Relaxed structures from a DFT study of interstitial O at the coincidence interface of CoAl(110) with Si-terminated 3C-SiC(111)

They can include metastable forms and reference structures, such as a clean host or a free molecule. Learned potentials proposed many of the starting structures, and made any amorphous part.

A periodic cell (Al56C44Co56OSi44), relaxed in r2SCAN with the first 38 atoms held:
201
Lattice="0 7.9847 0 -11.2921 0 0 0.1708 -0.1294 24.3483" pbc="T T T"
Si 0.105 0.045 20.865
Si -2.944 0.818 20.909
Si -6.07 1.523 20.889
Si -9.134 2.209 20.886
Si -0.865 2.932 20.891
Si -3.974 3.649 20.881
Si -7.078 4.422 20.903
Si -10.122 5.13 20.873
Si -1.914 5.816 20.918
Si -8.123 7.303 20.899
Si -5.025 6.6 21.01
C -8.781 3.946 21.422
C -7.77 1.037 21.523
C -10.834 1.752 21.477
C -2.584 2.525 21.512
C -5.688 3.203 21.549
C -0.515 4.695 21.541
C -9.86 6.859 21.543
C -1.639 7.537 21.529
C -4.68 0.401 21.557
C -6.773 6.158 21.57
C -3.655 5.357 21.682
Al -9.372 -0.124 23.339
Co -5.13 1.89 23.32
Co -10.761 5.861 23.276
Co -2.365 6.054 23.301
Al -6.524 7.85 23.35
Al -3.747 -0.022 23.426
Al -0.927 0.012 23.413
Co -7.895 1.794 23.425
Al -9.284 3.845 23.379
Al -6.412 3.842 23.447
Al -0.85 3.897 23.417
Al -3.637 3.96 23.441
Co -7.697 5.817 23.408
Co -10.766 1.88 23.47
Co -2.351 2.011 23.466
Co -5.023 5.9 23.478
Co -5.281 0.02 1.039
Co -2.451 0.041 1.044
Al -9.493 1.981 1.012
Al -6.667 1.98 1.016
Al -3.867 2.017 1.038
Al -1.037 2.023 1.035
Co -10.903 4.011 1.023
Co -8.07 3.962 1.022
Al -9.485 5.978 0.951
Al -6.65 5.979 1.046
Al -3.837 6.021 1.044
Al -1.032 6.022 0.97
Co -10.907 7.972 1.025
Co -8.09 7.958 1.032
Co -5.234 3.976 1.059
Co -2.43 4.046 1.065
Al -3.847 -0.012 3.025
Co -10.899 1.98 3.016
Co -8.081 1.97 3.018
Co -5.257 1.974 3.029
Co -2.428 1.984 3.031
Al -9.486 3.973 3.002
Al -6.667 3.964 3.017
Al -3.836 3.98 3.031
Al -1.012 3.987 3.015
Co -10.894 5.97 2.996
Co -8.08 5.957 3.011
Co -5.254 5.969 3.029
Co -2.425 5.986 3.018
Al -9.49 7.955 3.001
Al -6.674 7.96 3.017
Al -1.015 7.967 3.01
Al -9.482 1.952 5.002
Al -6.662 1.952 5.01
Al -3.84 1.953 5.013
Al -1.013 1.953 5.007
Co -8.073 3.949 5.004
Co -5.251 3.95 5.009
Co -10.891 3.951 5.001
Co -2.423 3.952 5.008
Al -9.483 5.945 4.998
Al -6.665 5.944 5.007
Al -3.835 5.948 5.01
Al -1.008 5.949 5.001
Co -10.892 7.943 4.999
Co -8.074 7.94 5.002
Co -5.252 7.94 5.01
Co -2.424 7.942 5.008
Co -10.884 1.924 6.987
Co -8.066 1.935 6.995
Co -5.248 1.933 7.003
Co -2.426 1.926 6.995
Al -9.476 3.93 6.989
Al -6.656 3.93 6.996
Al -3.835 3.923 6.996
Al -1.005 3.922 6.988
Co -10.882 5.923 6.989
Co -8.065 5.926 6.998
Co -5.247 5.92 6.997
Co -2.422 5.918 6.99
Al -9.474 7.916 6.991
Al -6.657 7.921 6.993
Al -3.834 7.918 6.995
Al -1.007 7.915 6.994
Al -9.477 1.904 8.996
Al -6.666 1.913 9.021
Al -3.834 1.893 9.03
Al -1.006 1.881 8.973
Co -10.876 3.888 8.957
Co -8.063 3.927 8.962
Co -5.245 3.905 8.976
Co -2.414 3.875 8.959
Al -9.448 5.902 9.027
Al -6.656 5.911 9.03
Al -3.836 5.895 9.003
Al -0.987 5.909 8.97
Co -10.862 7.875 8.974
Co -8.051 7.905 8.964
Co -5.246 7.9 8.953
Co -2.431 7.879 8.965
Co -10.912 1.737 10.949
Al -6.66 3.881 10.941
Al -3.834 3.902 10.942
Al -1.003 4.068 10.859
Co -2.386 5.861 10.944
Co -2.422 1.705 11.021
Co -8.181 1.914 10.996
Co -5.304 1.884 11.018
Al -9.439 3.894 10.951
Co -10.775 5.844 11.034
Co -5.23 5.913 11.008
Al -1.007 7.736 10.967
Al -3.855 7.824 10.985
Al -9.433 7.86 10.967
Al -6.63 7.906 10.965
Co -8 5.945 11.123
O -0.985 2.711 11.967
Si -5.988 1.435 13.246
Si -9.046 2.118 13.23
Si -1.982 5.765 13.226
Si -2.91 0.726 13.332
Si -10.198 5.098 13.275
Si -5.004 6.434 13.284
Si -8.047 7.122 13.339
Si -11.124 -0.046 13.39
Si -3.997 3.573 13.435
Si -7.091 4.393 13.379
Si -0.893 2.848 13.616
C -4.638 0.207 13.931
C -7.703 0.905 13.927
C -8.809 3.866 13.935
C -10.78 1.674 14.014
C -5.73 3.144 13.997
C -0.586 4.601 13.999
C -3.643 5.3 14.021
C -9.781 6.764 14.012
C -1.574 7.481 13.951
C -2.623 2.403 14.082
C -6.688 6.043 14.073
Si -4.654 0.221 15.849
Si -7.722 0.941 15.843
Si -8.787 3.861 15.84
Si -10.791 1.673 15.899
Si -2.628 2.405 15.939
Si -5.708 3.144 15.885
Si -0.567 4.603 15.881
Si -3.636 5.312 15.89
Si -6.7 6.038 15.918
Si -9.786 6.759 15.892
Si -1.581 7.491 15.863
C -9.439 0.489 16.502
C -1.237 1.222 16.505
C -4.346 1.943 16.51
C -7.421 2.672 16.476
C -10.49 3.408 16.491
C -2.276 4.131 16.523
C -5.345 4.853 16.537
C -8.428 5.567 16.505
C -0.224 6.312 16.502
C -3.295 7.034 16.509
C -6.363 7.756 16.52
Si -9.455 0.504 18.38
Si -1.244 1.235 18.387
Si -4.336 1.949 18.393
Si -7.414 2.679 18.37
Si -10.478 3.411 18.375
Si -2.266 4.132 18.393
Si -5.344 4.864 18.412
Si -8.432 5.577 18.385
Si -0.229 6.307 18.383
Si -3.3 7.038 18.409
Si -6.372 7.763 18.41
C 0.106 0.039 18.991
C -2.961 0.775 19.016
C -6.05 1.499 19.011
C -9.12 2.218 18.988
C -0.898 2.961 19.002
C -3.984 3.675 19.016
C -7.055 4.396 19.015
C -10.151 5.135 18.993
C -1.947 5.84 19.031
C -8.103 7.299 19.016
C -5.008 6.577 19.084

A periodic cell (Al56C44Co56OSi44), relaxed in r2SCAN with the first 38 atoms held:
201
Lattice="0 7.9847 0 -11.2921 0 0 0.1708 -0.1294 24.3483" pbc="T T T"
Si 0.105 0.045 20.865
Si -2.944 0.818 20.909
Si -6.07 1.523 20.889
Si -9.134 2.209 20.886
Si -0.865 2.932 20.891
Si -3.974 3.649 20.881
Si -7.078 4.422 20.903
Si -10.122 5.13 20.873
Si -1.914 5.816 20.918
Si -8.123 7.303 20.899
Si -5.025 6.6 21.01
C -8.781 3.946 21.422
C -7.77 1.037 21.523
C -10.834 1.752 21.477
C -2.584 2.525 21.512
C -5.688 3.203 21.549
C -0.515 4.695 21.541
C -9.86 6.859 21.543
C -1.639 7.537 21.529
C -4.68 0.401 21.557
C -6.773 6.158 21.57
C -3.655 5.357 21.682
Al -9.372 -0.124 23.339
Co -5.13 1.89 23.32
Co -10.761 5.861 23.276
Co -2.365 6.054 23.301
Al -6.524 7.85 23.35
Al -3.747 -0.022 23.426
Al -0.927 0.012 23.413
Co -7.895 1.794 23.425
Al -9.284 3.845 23.379
Al -6.412 3.842 23.447
Al -0.85 3.897 23.417
Al -3.637 3.96 23.441
Co -7.697 5.817 23.408
Co -10.766 1.88 23.47
Co -2.351 2.011 23.466
Co -5.023 5.9 23.478
Co -10.919 0.037 1.028
Co -8.106 0.026 1.034
Co -5.294 0.072 1.038
Co -2.462 0.091 1.045
Al -9.505 2.033 1.016
Al -6.679 2.031 1.022
Al -3.879 2.069 1.035
Al -1.049 2.072 1.034
Co -8.082 4.012 1.024
Co -10.915 4.06 1.023
Al -9.496 6.025 0.952
Al -6.665 6.033 1.047
Al -3.851 6.074 1.046
Al -1.042 6.07 0.97
Co -5.248 4.03 1.063
Co -2.443 4.1 1.063
Al -9.515 0.067 3.005
Al -6.7 0.073 3.019
Al -3.871 0.085 3.025
Al -1.039 0.078 3.011
Co -10.923 2.076 3.02
Co -8.107 2.068 3.023
Co -5.281 2.071 3.03
Co -2.452 2.081 3.03
Al -9.511 4.069 3.006
Al -6.692 4.062 3.022
Al -3.861 4.077 3.034
Al -1.036 4.083 3.017
Co -10.918 6.064 2.998
Co -8.107 6.053 3.014
Co -5.279 6.068 3.032
Co -2.448 6.081 3.019
Co -10.928 0.099 5.003
Co -8.114 0.097 5.004
Co -5.289 0.098 5.009
Co -2.457 0.096 5.005
Al -9.521 2.096 5.011
Al -6.701 2.095 5.013
Al -3.873 2.095 5.016
Al -1.048 2.096 5.011
Co -10.928 4.092 5.008
Co -8.112 4.091 5.01
Co -5.287 4.091 5.012
Co -2.456 4.092 5.009
Al -9.522 6.086 5.005
Al -6.703 6.085 5.011
Al -3.869 6.087 5.013
Al -1.042 6.088 5.006
Al -9.528 0.121 6.998
Al -6.712 0.12 6.987
Al -3.879 0.116 6.986
Al -1.05 0.117 6.994
Co -10.937 2.117 7.005
Co -8.119 2.123 7.002
Co -5.299 2.117 7.002
Co -2.464 2.107 6.994
Al -9.529 4.119 7.001
Al -6.708 4.114 7.001
Al -3.875 4.105 7.001
Al -1.053 4.11 7.002
Co -10.932 6.114 7.006
Co -8.12 6.111 7.004
Co -5.293 6.103 6.996
Co -2.46 6.097 6.994
Co -5.314 0.137 8.93
Co -2.47 0.127 8.938
Co -10.937 0.151 8.986
Co -8.119 0.154 8.957
Al -6.718 2.142 9.029
Al -3.894 2.13 9.009
Al -1.062 2.138 9.025
Al -9.554 2.15 9.011
Co -5.304 4.127 8.972
Co -2.461 4.115 8.964
Co -10.938 4.156 8.98
Co -8.133 4.154 8.975
Al -6.718 6.135 9.02
Al -3.868 6.122 8.999
Al -1.038 6.133 9.025
Al -9.529 6.147 9.051
Al -4.003 0.089 10.89
Al -6.73 4.15 10.937
Al -3.903 4.207 10.947
Al -1.06 0.138 10.95
Al -9.498 0.173 10.959
Al -6.715 0.158 10.969
Co -5.331 2.139 11.048
Co -8.24 2.164 10.977
Co -2.502 2.273 10.961
Al -9.527 4.163 10.971
Al -1.043 4.186 10.985
Co -5.274 6.141 10.971
Co -2.386 6.068 10.978
Co -11.012 2.186 11.065
Co -10.885 6.199 11.144
Co -8.099 6.201 11.073
O -2.62 0.588 11.954
Si -9.013 2.045 13.195
Si -5.934 1.354 13.289
Si -0.819 2.735 13.282
Si -10.156 5.024 13.327
Si -1.941 5.668 13.259
Si -4.985 6.355 13.252
Si -8.026 7.042 13.316
Si -3.954 3.418 13.395
Si -7.05 4.258 13.421
Si -11.099 7.744 13.379
Si -2.859 0.558 13.619
C -7.669 0.825 13.916
C -10.749 1.537 13.908
C -0.559 4.476 13.946
C -4.609 0.107 13.987
C -2.543 2.299 14.037
C -5.681 3.047 14.03
C -8.782 3.773 13.951
C -3.623 5.174 13.974
C -6.664 5.944 14.056
C -9.731 6.662 14.065
C -1.528 7.337 14.065
Si -7.704 0.875 15.833
Si -10.783 1.599 15.835
Si -8.763 3.791 15.849
Si -0.546 4.505 15.848
Si -4.646 0.147 15.887
Si -2.57 2.347 15.912
Si -5.673 3.07 15.905
Si -3.619 5.229 15.87
Si -6.681 5.967 15.909
Si -9.756 6.682 15.916
Si -1.541 7.385 15.93
C -9.426 0.431 16.485
C -1.209 1.149 16.498
C -4.301 1.88 16.506
C -7.395 2.605 16.479
C -10.473 3.327 16.466
C -2.251 4.067 16.51
C -5.324 4.789 16.535
C -8.401 5.497 16.519
C -0.19 6.21 16.52
C -3.281 6.95 16.523
C -6.353 7.689 16.528
Si -9.447 0.47 18.369
Si -1.226 1.196 18.382
Si -4.312 1.911 18.392
Si -7.399 2.639 18.371
Si -10.467 3.364 18.362
Si -2.251 4.092 18.386
Si -5.33 4.826 18.412
Si -8.414 5.535 18.392
Si -0.209 6.252 18.393
Si -3.291 6.99 18.418
Si -6.366 7.723 18.415
C 0.118 0 18.988
C -2.945 0.737 19.013
C -6.034 1.465 19.008
C -9.109 2.183 18.985
C -0.887 2.926 18.997
C -3.97 3.643 19.014
C -7.04 4.36 19.018
C -10.135 5.09 18.995
C -1.935 5.801 19.034
C -8.098 7.267 19.016
C -5.001 6.543 19.089

A periodic cell (Al56C44Co56OSi44), relaxed in r2SCAN with the first 38 atoms held:
201
Lattice="0 7.9847 0 -11.2921 0 0 0.1708 -0.1294 24.3483" pbc="T T T"
Si 0.105 0.045 20.865
Si -2.944 0.818 20.909
Si -6.07 1.523 20.889
Si -9.134 2.209 20.886
Si -0.865 2.932 20.891
Si -3.974 3.649 20.881
Si -7.078 4.422 20.903
Si -10.122 5.13 20.873
Si -1.914 5.816 20.918
Si -8.123 7.303 20.899
Si -5.025 6.6 21.01
C -8.781 3.946 21.422
C -7.77 1.037 21.523
C -10.834 1.752 21.477
C -2.584 2.525 21.512
C -5.688 3.203 21.549
C -0.515 4.695 21.541
C -9.86 6.859 21.543
C -1.639 7.537 21.529
C -4.68 0.401 21.557
C -6.773 6.158 21.57
C -3.655 5.357 21.682
Al -9.372 -0.124 23.339
Co -5.13 1.89 23.32
Co -10.761 5.861 23.276
Co -2.365 6.054 23.301
Al -6.524 7.85 23.35
Al -3.747 -0.022 23.426
Al -0.927 0.012 23.413
Co -7.895 1.794 23.425
Al -9.284 3.845 23.379
Al -6.412 3.842 23.447
Al -0.85 3.897 23.417
Al -3.637 3.96 23.441
Co -7.697 5.817 23.408
Co -10.766 1.88 23.47
Co -2.351 2.011 23.466
Co -5.023 5.9 23.478
Co -5.298 0.021 1.04
Co -2.467 0.042 1.045
Al -9.508 1.982 1.014
Al -6.684 1.981 1.02
Al -3.883 2.019 1.038
Al -1.052 2.024 1.036
Co -10.919 4.012 1.025
Co -8.086 3.964 1.024
Al -9.502 5.979 0.953
Al -6.667 5.981 1.048
Al -3.855 6.023 1.048
Al -1.05 6.023 0.971
Co -10.924 7.972 1.027
Co -8.108 7.959 1.035
Co -5.251 3.977 1.062
Co -2.447 4.047 1.067
Al -3.88 -0.009 3.029
Al -1.049 -0.014 3.014
Co -10.934 1.982 3.02
Co -8.117 1.972 3.022
Co -5.289 1.976 3.033
Co -2.461 1.986 3.034
Al -9.521 3.975 3.005
Al -6.7 3.967 3.021
Al -3.868 3.982 3.035
Al -1.046 3.99 3.018
Co -10.93 5.973 2.999
Co -8.115 5.958 3.014
Co -5.287 5.971 3.034
Co -2.458 5.989 3.023
Al -9.525 7.958 3.006
Al -6.708 7.963 3.022
Al -9.54 1.956 5.008
Al -6.712 1.954 5.013
Al -3.882 1.956 5.021
Al -1.065 1.958 5.016
Co -10.947 3.955 5.005
Co -8.127 3.951 5.007
Co -5.297 3.952 5.013
Co -2.47 3.956 5.013
Al -6.714 5.948 5.012
Al -9.538 5.95 5.002
Al -3.88 5.953 5.016
Al -1.059 5.954 5.009
Co -10.946 7.948 5.008
Co -8.128 7.943 5.008
Co -5.298 7.943 5.017
Co -2.472 7.947 5.018
Co -10.967 1.937 7.01
Co -8.144 1.935 6.991
Co -5.303 1.933 7.001
Co -2.481 1.934 7.022
Al -9.558 3.938 6.986
Al -6.724 3.932 6.988
Al -3.888 3.929 7
Al -1.074 3.933 7.002
Co -10.956 5.934 7.001
Co -8.143 5.932 6.997
Co -5.302 5.923 7.003
Co -2.481 5.925 7.004
Al -9.553 7.927 7.001
Al -6.723 7.918 6.996
Al -3.892 7.923 7.009
Al -1.076 7.928 7.009
Co -8.17 3.934 8.939
Al -9.604 1.923 8.999
Al -6.741 1.869 8.957
Al -3.887 1.9 9.044
Co -10.972 3.923 8.972
Co -5.313 3.904 8.958
Co -2.483 3.9 8.978
Al -9.545 5.929 9.036
Al -6.733 5.915 8.988
Al -3.907 5.906 9.032
Al -1.061 5.916 9.017
Co -10.979 7.911 8.994
Co -8.156 7.914 8.975
Co -5.309 7.892 8.975
Co -2.492 7.894 8.986
Al -1.095 1.91 9.078
Al -6.766 3.634 10.76
Co -8.333 1.923 10.949
Al -9.581 3.916 10.941
Al -3.903 3.928 10.921
Al -6.742 0.013 10.968
Co -5.335 1.864 11.008
Al -1.089 3.948 10.971
Co -2.42 5.875 10.968
Al -3.921 7.839 11.006
Al -9.57 7.919 10.974
Al -1.115 7.851 11.015
Co -11.079 1.92 11.142
Co -10.878 5.909 11.056
Co -5.359 5.933 11.069
Co -8.068 6.054 11.075
Co -2.538 1.837 11.159
O -6.826 4.843 11.979
Si -8.98 2.116 13.194
Si -1.916 5.765 13.213
Si -2.858 0.718 13.335
Si -5.927 1.436 13.256
Si -0.81 2.802 13.324
Si -10.142 5.108 13.262
Si -4.941 6.47 13.34
Si -11.085 -0.065 13.374
Si -3.92 3.554 13.418
Si -8.008 7.152 13.375
Si -6.98 4.391 13.587
C -7.644 0.922 13.94
C -8.733 3.871 13.924
C -0.535 4.565 13.929
C -4.583 0.223 13.96
C -10.715 1.662 13.957
C -2.536 2.402 14.025
C -5.65 3.138 14.029
C -3.588 5.292 14.007
C -9.736 6.763 14.019
C -1.528 7.474 13.957
C -6.636 6.078 14.141
Si -8.75 3.864 15.844
Si -0.533 4.577 15.83
Si -4.61 0.228 15.868
Si -7.684 0.95 15.851
Si -10.763 1.68 15.854
Si -2.556 2.406 15.898
Si -5.646 3.136 15.913
Si -3.593 5.307 15.888
Si -9.754 6.76 15.893
Si -1.543 7.485 15.858
Si -6.66 6.065 15.967
C -9.41 0.496 16.488
C -1.195 1.219 16.488
C -4.281 1.947 16.508
C -7.378 2.68 16.48
C -10.456 3.405 16.469
C -2.233 4.126 16.505
C -5.304 4.857 16.548
C -8.396 5.572 16.514
C -0.193 6.293 16.479
C -3.258 7.029 16.51
C -6.323 7.778 16.548
Si -9.439 0.508 18.371
Si -1.219 1.233 18.375
Si -4.3 1.951 18.394
Si -7.391 2.683 18.374
Si -10.458 3.41 18.362
Si -2.239 4.129 18.382
Si -5.318 4.866 18.422
Si -8.414 5.579 18.392
Si -0.209 6.299 18.369
Si -3.276 7.035 18.41
Si -6.35 7.773 18.426
C 0.123 0.035 18.982
C -2.936 0.773 19.013
C -6.024 1.508 19.013
C -9.102 2.22 18.983
C -0.878 2.959 18.995
C -3.959 3.677 19.016
C -7.035 4.399 19.017
C -10.135 5.132 18.989
C -1.927 5.837 19.026
C -8.087 7.304 19.016
C -4.988 6.58 19.089

A periodic cell (Al56C44Co56OSi44, net moment 4.8 μB), relaxed in r2SCAN with the first 38 atoms held:
201
Lattice="0 7.9847 0 -11.2921 0 0 0.1708 -0.1294 24.3483" pbc="T T T"
Si 0.105 0.045 20.865
Si -2.944 0.818 20.909
Si -6.07 1.523 20.889
Si -9.134 2.209 20.886
Si -0.865 2.932 20.891
Si -3.974 3.649 20.881
Si -7.078 4.422 20.903
Si -10.122 5.13 20.873
Si -1.914 5.816 20.918
Si -8.123 7.303 20.899
Si -5.025 6.6 21.01
C -8.781 3.946 21.422
C -7.77 1.037 21.523
C -10.834 1.752 21.477
C -2.584 2.525 21.512
C -5.688 3.203 21.549
C -0.515 4.695 21.541
C -9.86 6.859 21.543
C -1.639 7.537 21.529
C -4.68 0.401 21.557
C -6.773 6.158 21.57
C -3.655 5.357 21.682
Al -9.372 -0.124 23.339
Co -5.13 1.89 23.32
Co -10.761 5.861 23.276
Co -2.365 6.054 23.301
Al -6.524 7.85 23.35
Al -3.747 -0.022 23.426
Al -0.927 0.012 23.413
Co -7.895 1.794 23.425
Al -9.284 3.845 23.379
Al -6.412 3.842 23.447
Al -0.85 3.897 23.417
Al -3.637 3.96 23.441
Co -7.697 5.817 23.408
Co -10.766 1.88 23.47
Co -2.351 2.011 23.466
Co -5.023 5.9 23.478
Co -10.907 -0.001 1.022
Co -5.281 0.017 1.036
Co -2.449 0.057 1.039
Al -9.489 1.991 1.021
Al -6.659 1.991 1.029
Al -1.031 2.031 1.05
Co -10.896 4.016 1.02
Co -8.063 3.978 1.016
Al -9.487 5.985 0.969
Al -1.028 6.029 0.983
Co -8.085 7.959 1.022
Al -3.871 2.025 1.053
Co -5.225 4.005 1.059
Co -2.43 4.043 1.058
Al -6.647 5.983 1.081
Al -3.826 6.033 1.07
Al -9.483 -0.012 3.006
Al -6.669 -0.009 3.024
Al -3.84 0.006 3.031
Al -1.013 0.003 3.015
Co -10.892 1.997 3.027
Co -8.073 1.989 3.02
Co -5.252 1.992 3.032
Co -2.425 1.999 3.038
Al -9.481 3.991 3.006
Al -6.658 3.984 3.024
Al -3.829 3.996 3.04
Al -1.008 4.003 3.02
Co -10.89 5.989 2.999
Co -8.081 5.973 3.018
Co -2.413 6.003 3.024
Co -5.244 5.988 3.051
Co -10.883 -0.017 5.004
Co -8.067 -0.02 5.005
Co -5.244 -0.015 5.017
Co -2.415 -0.016 5.016
Al -9.472 1.98 5.008
Al -6.655 1.979 5.013
Al -3.831 1.979 5.019
Al -1.006 1.98 5.014
Co -10.884 3.981 5.004
Co -8.066 3.978 5.005
Co -5.242 3.97 5.015
Co -2.413 3.975 5.013
Al -9.479 5.972 5.002
Al -6.656 5.969 5.013
Al -3.824 5.972 5.017
Al -1 5.975 5.006
Al -9.466 -0.03 6.997
Al -6.643 -0.029 6.995
Al -3.822 -0.034 7.001
Al -0.996 -0.035 7
Co -10.874 1.96 6.993
Co -8.054 1.968 6.991
Co -5.239 1.967 7.006
Co -2.415 1.959 7.006
Al -9.468 3.963 6.989
Al -6.649 3.962 6.995
Al -3.824 3.958 6.997
Al -0.995 3.96 6.992
Co -10.874 5.961 6.992
Co -8.059 5.962 7.004
Co -5.234 5.953 6.999
Co -2.408 5.953 6.991
Co -8.032 -0.035 8.966
Co -5.226 -0.043 8.973
Al -3.828 1.945 9.018
Al -1.002 1.935 8.986
Al -9.45 1.95 8.988
Al -6.648 1.956 9.012
Co -10.864 3.931 8.963
Co -2.405 3.926 8.963
Co -8.054 3.961 8.963
Co -5.239 3.95 8.979
Al -9.445 5.942 9.023
Al -3.821 5.938 8.997
Al -0.97 5.948 8.973
Al -6.649 5.95 9.023
Co -10.854 7.926 8.993
Co -2.409 7.927 8.98
Al -9.424 3.934 10.941
Al -6.66 3.934 10.931
Al -3.82 3.99 10.934
Al -0.996 4.098 10.863
Co -2.366 5.903 10.946
Al -6.604 -0.051 10.967
Co -10.837 1.79 11.006
Co -8.112 1.951 11.022
Co -5.236 5.943 11.014
Al -3.836 7.826 11.007
Al -1.008 7.786 10.974
Al -9.392 7.891 10.952
Co -2.539 1.799 11.129
Co -5.273 1.933 11.055
Co -10.766 5.893 11.076
Co -7.995 5.982 11.145
O -0.976 2.733 11.975
Si -1.984 5.756 13.231
Si -5.997 1.4 13.284
Si -9.069 2.117 13.254
Si -10.187 5.068 13.312
Si -5.012 6.427 13.299
Si -8.058 7.113 13.348
Si -2.925 0.695 13.372
Si -3.98 3.537 13.425
Si -7.078 4.356 13.387
Si -11.14 7.911 13.398
Si -0.898 2.835 13.626
C -7.722 0.895 13.937
C -4.652 0.186 13.969
C -10.791 1.655 14.022
C -5.718 3.115 14.002
C -8.802 3.848 13.958
C -0.588 4.585 14.014
C -3.649 5.275 14.014
C -9.789 6.743 14.028
C -1.585 7.458 13.985
C -2.62 2.379 14.102
C -6.697 6.02 14.075
Si -4.662 0.206 15.87
Si -7.731 0.932 15.854
Si -10.797 1.659 15.907
Si -5.703 3.127 15.891
Si -8.785 3.849 15.856
Si -0.57 4.591 15.892
Si -3.64 5.297 15.889
Si -6.706 6.024 15.921
Si -9.793 6.745 15.902
Si -1.588 7.475 15.881
Si -2.627 2.391 15.953
C -9.443 0.477 16.509
C -1.239 1.207 16.517
C -4.345 1.929 16.523
C -7.418 2.661 16.485
C -10.491 3.394 16.499
C -2.278 4.12 16.53
C -5.348 4.84 16.538
C -8.432 5.557 16.514
C -0.228 6.298 16.516
C -3.302 7.018 16.523
C -6.372 7.744 16.527
Si -9.455 0.497 18.386
Si -1.242 1.227 18.393
Si -4.336 1.945 18.399
Si -7.411 2.675 18.376
Si -10.479 3.403 18.38
Si -2.268 4.126 18.397
Si -5.345 4.859 18.414
Si -8.433 5.572 18.389
Si -0.23 6.3 18.391
Si -3.304 7.031 18.417
Si -6.376 7.756 18.414
C 0.109 0.032 18.996
C -2.96 0.774 19.022
C -6.049 1.494 19.015
C -9.117 2.213 18.992
C -0.9 2.955 19.005
C -3.985 3.67 19.019
C -7.057 4.396 19.019
C -10.153 5.127 18.999
C -1.95 5.836 19.038
C -8.103 7.292 19.021
C -5.011 6.572 19.087
